Relaxed surfaces of CuSi2Sb3 (Cc)

Miller indices refer to the conventional cell with roughly a = 7.3 Å, b = 12.6 Å, c = 7.3 Å, beta = 109.3°. A slab's termination, or an adsorbate's site, needn't be the most stable one. Unless it was free, the lattice is the bulk crystal's, which may come from another functional.

A (11-1) slab (4 Cu, 12 Sb and 8 Si atoms), relaxed in r2SCAN with the first 8 atoms held:
24
Lattice="7.2943 0 0 2.4457 8.0883 0 0 0 23.609" pbc="T T F"
Si 4.037 1.112 10.635
Cu 5.191 5.055 10.68
Sb 1.538 1.785 11.064
Sb 2.832 5.808 11.099
Si 1.548 3.988 12.516
Si 2.758 8.036 12.51
Sb 6.421 4.81 12.873
Sb 5.135 0.633 12.971
Sb 7.24 0.06 7.23
Sb 8.494 4.191 7.231
Si 2.429 0.354 7.619
Si 3.016 2.569 7.893
Cu 7.896 2.089 8.713
Si 8.83 6.26 8.809
Sb 5.285 2.92 9.256
Sb 6.266 6.953 9.338
Si 5.346 2.983 14.308
Cu 6.877 6.737 14.477
Sb 2.738 3.504 14.754
Sb 3.989 7.549 14.769
Si 1.966 5.959 15.379
Cu 1.003 1.804 15.492
Sb 6.456 3.015 16.659
Sb 7.252 5.829 16.865

A (11-1) slab (4 Cu, 12 Sb and 8 Si atoms), relaxed in r2SCAN with the first 8 atoms held:
24
Lattice="7.2943 0 0 2.4457 8.0883 0 0 0 23.7979" pbc="T T F"
Si 8.882 6.266 10.71
Cu 7.615 2.114 10.767
Sb 5.272 2.949 11.208
Sb 6.394 6.872 11.288
Si 4.037 1.112 12.51
Cu 5.191 5.055 12.555
Sb 1.538 1.785 12.938
Sb 2.832 5.808 12.974
Sb 3.704 1.151 7.363
Sb 5.204 5.115 7.544
Si 7.744 5.507 7.671
Cu 8.151 7.728 7.737
Si 5.244 7.368 8.944
Si 4.023 3.211 8.964
Sb 0.315 0.032 9.359
Sb 1.529 3.934 9.485
Si 1.524 3.954 14.4
Si 2.962 8.076 14.473
Sb 5.283 0.552 14.772
Sb 6.391 4.874 14.866
Si 4.953 2.942 15.554
Cu 5.968 7.161 15.79
Sb 2.632 3.131 16.636
Sb 1.631 0.334 16.799

A (101) slab (10 Cu, 30 Sb and 20 Si atoms), relaxed in r2SCAN with the first 12 atoms held:
60
Lattice="11.8633 0 0 0 12.6418 0 0 0 22.8749" pbc="T T F"
Si 8.952 1.042 11.369
Sb 1.534 3.119 11.448
Sb 7.465 3.202 11.448
Si 3.02 5.279 11.369
Sb 7.441 7.327 11.365
Si 2.918 9.474 11.45
Si 8.85 9.489 11.45
Sb 1.51 11.636 11.365
Cu 2.964 1.055 11.485
Cu 8.896 5.266 11.485
Sb 1.411 7.348 11.51
Sb 7.343 11.614 11.51
Sb 7.321 7.068 6.641
Sb 1.39 11.895 6.641
Sb 7.311 2.924 7.139
Sb 1.379 3.397 7.139
Sb 1.274 7.71 7.133
Sb 7.206 11.253 7.133
Si 2.531 1.196 7.712
Si 8.463 5.125 7.712
Cu 8.415 0.742 7.821
Cu 2.483 5.579 7.821
Si 7.964 8.977 8.191
Si 2.032 9.986 8.191
Cu 6.246 7.561 9.114
Cu 0.315 11.401 9.114
Sb 10.508 0.807 9.228
Sb 4.577 5.513 9.228
Si 0.017 3.064 9.304
Si 5.949 3.257 9.304
Si 11.838 7.335 9.284
Sb 10.293 9.449 9.3
Sb 4.362 9.514 9.3
Si 5.907 11.628 9.284
Sb 4.419 1.127 9.471
Sb 10.351 5.194 9.471
Si 5.798 7.306 13.381
Si 11.73 11.656 13.381
Sb 4.918 0.778 13.475
Si 5.927 3.139 13.546
Si 11.859 3.182 13.546
Sb 10.85 5.542 13.475
Sb 10.221 1.132 13.63
Sb 4.29 5.189 13.63
Sb 4.366 9.447 13.578
Sb 10.298 9.515 13.578
Cu 0.415 7.674 13.852
Cu 6.346 11.289 13.852
Si 2.533 0.89 14.101
Si 8.464 5.431 14.101
Si 2.14 9.018 14.874
Si 8.072 9.945 14.874
Cu 8.294 1.098 15.252
Cu 2.363 5.222 15.252
Sb 7.35 7.442 15.431
Sb 1.418 11.521 15.431
Sb 1.539 2.826 15.526
Sb 7.471 3.495 15.526
Sb 1.241 7.217 16.312
Sb 7.173 11.746 16.312

A (001) slab (4 Cu, 12 Sb and 8 Si atoms), relaxed in r2SCAN with the first 12 atoms held:
24
Lattice="7.281 0 0 -3.6405 6.3209 0 0 0 25.5477" pbc="T T F"
Sb 4.92 1.027 10.643
Sb -2.525 5.315 10.582
Sb 1.144 3.119 10.664
Cu 0 1.055 11.524
Si 3.658 3.153 11.468
Si -0.113 5.279 11.462
Sb -0.075 1.006 14.024
Sb 3.594 3.202 14.106
Sb 0.089 5.294 14.085
Si 2.337 1.042 14.904
Si -1.173 3.168 14.91
Cu 2.451 5.266 14.966
Sb 2.123 1.525 7.033
Sb 2.106 5.725 7
Sb -1.571 3.705 7.768
Cu -2.831 5.881 8.047
Si 4.476 1.381 8.121
Si 1.058 3.634 8.126
Sb 2.589 1.119 17.496
Sb -1.084 3.386 17.524
Sb 2.759 5.465 17.533
Cu 5.05 1.2 17.819
Si 1.446 3.384 17.947
Si -2.216 5.43 18.736

A (110) slab (4 Cu, 12 Sb and 8 Si atoms), relaxed in r2SCAN with the first 10 atoms held:
24
Lattice="7.2943 0 0 -1.1882 7.1864 0 0 0 26.0838" pbc="T T F"
Sb 3.948 1.924 10.984
Si 6.436 1.09 11.053
Sb 5.135 5.812 11.967
Si 0.313 5.012 12.172
Sb 0.387 2.476 12.9
Cu 2.746 1.664 13.184
Sb 1.638 6.443 13.863
Cu 3.981 5.559 14.193
Sb 3.975 3.138 14.824
Si 6.397 2.326 15.201
Sb 5.147 4.96 7.807
Cu 5.232 0.047 8.146
Cu -0.119 3.752 8.613
Sb 0.364 1.243 8.739
Si 3.05 0.471 8.94
Sb 1.54 5.185 9.865
Si 4.055 4.392 10.032
Sb 5.554 7.04 15.641
Si 0.541 5.988 16.148
Si 3.648 5.858 16.704
Si 2.907 2.672 17.099
Sb 0.25 3.58 17.208
Sb 3.038 0.156 17.92
Sb 4.429 4.197 18.491

A (021) slab (6 Cu, 18 Sb and 12 Si atoms), relaxed in r2SCAN with the first 14 atoms held:
36
Lattice="7.281 0 0 1.2598 9.3457 0 0 0 28.0826" pbc="T T F"
Cu 7.281 0.711 11.631
Sb 3.594 4.065 11.796
Si 6.108 4.634 12.365
Sb 2.375 7.969 12.512
Si 4.788 8.593 13.134
Sb 7.206 2.519 13.358
Si 2.337 3.191 13.927
Sb 6.045 6.544 14.185
Si 1.277 7.16 14.704
Sb 3.73 1.189 14.897
Cu 6.091 1.819 15.514
Sb 2.54 5.114 15.712
Cu 4.901 5.782 16.287
Sb 8.495 9.135 16.452
Sb 7.136 8.886 7.435
Sb 5.023 2.342 7.847
Si 7.369 3.621 8.13
Sb 3.482 6.773 8.529
Si 2.139 8.894 8.612
Si 5.839 7.536 9.316
Sb 1.232 1.794 9.675
Si 3.778 2.048 10.116
Sb 7.263 5.425 10.133
Cu 2.375 6.09 10.78
Sb 6.179 9.342 11.144
Si 2.484 0.365 17.006
Sb 6.289 3.909 17.059
Si 1.393 4.295 17.867
Sb 4.933 7.651 17.984
Si 5.339 1.947 18.168
Si 7.439 8.071 18.647
Sb 2.811 2.283 18.848
Cu 1.403 0.153 19.133
Cu 3.077 7.084 19.496
Sb 0.943 5.904 19.855
Sb 6.445 0.747 20.196

A (13-3) slab (10 Cu, 30 Sb and 20 Si atoms), relaxed in r2SCAN with the first 12 atoms held:
60
Lattice="12.6188 0 0 4.2259 11.9345 0 0 0 22.7979" pbc="T T F"
Sb 16.386 11.258 11.347
Cu 10.029 3.745 11.386
Si 1.71 3.834 11.399
Si 5.813 3.763 11.441
Sb 8.006 5.232 11.389
Sb 12.087 5.199 11.438
Sb 3.78 5.354 11.403
Cu 10.041 9.709 11.388
Si 14.228 9.741 11.434
Si 5.938 9.784 11.411
Sb 12.071 11.203 11.411
Sb 8.044 11.254 11.45
Sb 16.298 11.016 6.348
Sb 3.956 5.653 6.621
Sb 12.125 11.468 7.028
Sb 7.762 11.501 7.154
Sb 8.199 5.204 7.314
Sb 12.269 5.326 7.423
Cu 5.825 4.314 7.633
Cu 9.952 10.308 7.66
Si 14.35 10.47 7.868
Si 5.524 10.485 7.994
Si 2.187 4.686 8.06
Si 10.185 4.217 8.69
Cu 16.271 11.863 8.859
Cu 3.565 6.484 9.091
Sb 1.622 2.401 9.215
Sb 5.878 2.382 9.227
Si 7.928 0.765 9.27
Si 7.876 6.821 9.27
Sb 5.583 8.198 9.312
Sb 14.322 8.288 9.314
Sb 9.938 8.404 9.298
Si 3.738 0.865 9.36
Si 12.07 6.922 9.42
Sb 10.272 1.85 9.47
Sb 10.081 8.133 13.316
Si 8.011 0.84 13.504
Si 12.104 0.923 13.516
Sb 5.644 2.157 13.512
Sb 1.704 2.348 13.51
Sb 10.022 2.482 13.542
Si 7.886 6.756 13.538
Si 12.257 6.717 13.586
Sb 14.442 8.129 13.586
Sb 5.85 8.394 13.601
Cu 3.585 0.532 13.691
Cu 3.575 5.876 13.917
Si 6.459 10.707 14.639
Si 5.483 4.503 14.771
Si 1.701 4.547 14.946
Cu 14.777 10.2 14.97
Si 10.255 9.959 15.056
Cu 9.991 4.365 15.19
Sb 12.478 11.128 15.495
Sb 4.196 11.539 15.646
Sb 7.732 5.408 15.698
Sb 12.141 5.557 15.86
Sb 8.424 11.368 16.082
Sb 3.666 5.045 16.446

A (22-1) slab (8 Cu, 24 Sb and 16 Si atoms), relaxed in r2SCAN with the first 17 atoms held:
48
Lattice="7.2943 0 0 1.2575 13.94 0 0 0 26.5123" pbc="T T F"
Cu 0.32 3.159 11.377
Sb 5.272 4.099 11.462
Cu 5.191 6.562 11.894
Sb 2.832 7.417 11.991
Si 2.758 10.018 12.434
Sb 7.581 10.828 12.596
Si 7.694 13.445 12.841
Sb 3.948 0.286 13.141
Si 4.037 2.905 13.372
Sb 1.538 3.692 13.507
Si 1.548 6.284 13.999
Sb 6.421 7.18 14.012
Cu 6.426 9.635 14.492
Sb 4.084 10.575 14.578
Cu 4.003 13.038 15.01
Sb 1.644 13.893 15.106
Si 0.313 2.553 15.55
Sb 5.308 4.641 7.69
Sb 3 8.037 7.899
Sb 7.954 12.038 8.446
Sb 3.734 0.923 8.635
Si 6.986 2.888 8.73
Cu 2.454 10.362 8.716
Cu 6.265 0.636 8.913
Si 4.813 6.696 9.214
Si 3.875 3.367 9.413
Sb 1.562 4.416 9.501
Si 1.606 7.011 9.742
Sb 6.634 8.064 10.212
Si 6.651 10.681 10.187
Sb 4.073 11.182 10.408
Si 4.145 13.764 10.815
Sb 0.447 0.651 10.969
Sb 5.157 3.487 15.671
Si 5.305 6.064 16.037
Sb 2.738 6.668 16.286
Si 2.81 9.315 16.466
Sb 7.618 10.104 16.63
Sb 4.289 0.018 17.081
Cu 3.508 2.387 17.143
Si 7.759 12.716 17.053
Si 3.78 12.358 17.626
Cu 1.001 5.464 17.734
Sb 1.206 2.721 17.952
Sb 6.138 6.549 18.432
Sb 4.017 9.981 18.666
Si 6.549 9.13 18.825
Sb 1.981 13.776 18.863

A (13-1) slab (6 Cu, 18 Sb and 12 Si atoms), relaxed in r2SCAN with the first 12 atoms held:
36
Lattice="8.45 0 0 2.1163 10.9142 0 0 0 22.1063" pbc="T T F"
Sb 2.074 3.056 10.575
Sb 6.299 3.104 10.643
Sb 10.443 10.309 10.584
Sb 4.249 6.633 10.701
Sb 8.329 6.726 10.662
Sb 6.363 10.241 10.659
Si 4.187 1.787 11.519
Si 8.412 1.795 11.531
Si 1.995 5.519 11.475
Cu 6.336 5.465 11.497
Si 4.109 9.143 11.456
Cu 8.45 9.106 11.5
Sb 6.205 0.588 7.047
Sb 2.023 7.824 6.984
Sb 6.24 7.879 7.045
Sb 4.114 4.236 7.122
Sb 8.389 4.188 7.214
Sb 1.851 0.583 7.691
Si 6.209 3.012 8.038
Cu 10.318 10.173 8.016
Cu 2.056 3.052 8.061
Si 4.108 6.666 8.086
Si 8.38 6.653 8.058
Si 6.243 10.322 8.073
Sb 6.562 5.475 14.042
Sb 8.614 9.029 14.03
Sb 4.27 1.787 14.134
Sb 8.525 1.861 14.134
Sb 2.17 5.415 14.075
Sb 4.242 8.966 14.087
Cu 4.387 4.277 14.253
Cu 2.149 0.51 14.382
Si 6.395 0.571 14.866
Si 6.452 7.845 14.969
Si 8.523 4.28 15.196
Si 2.172 7.774 15.248
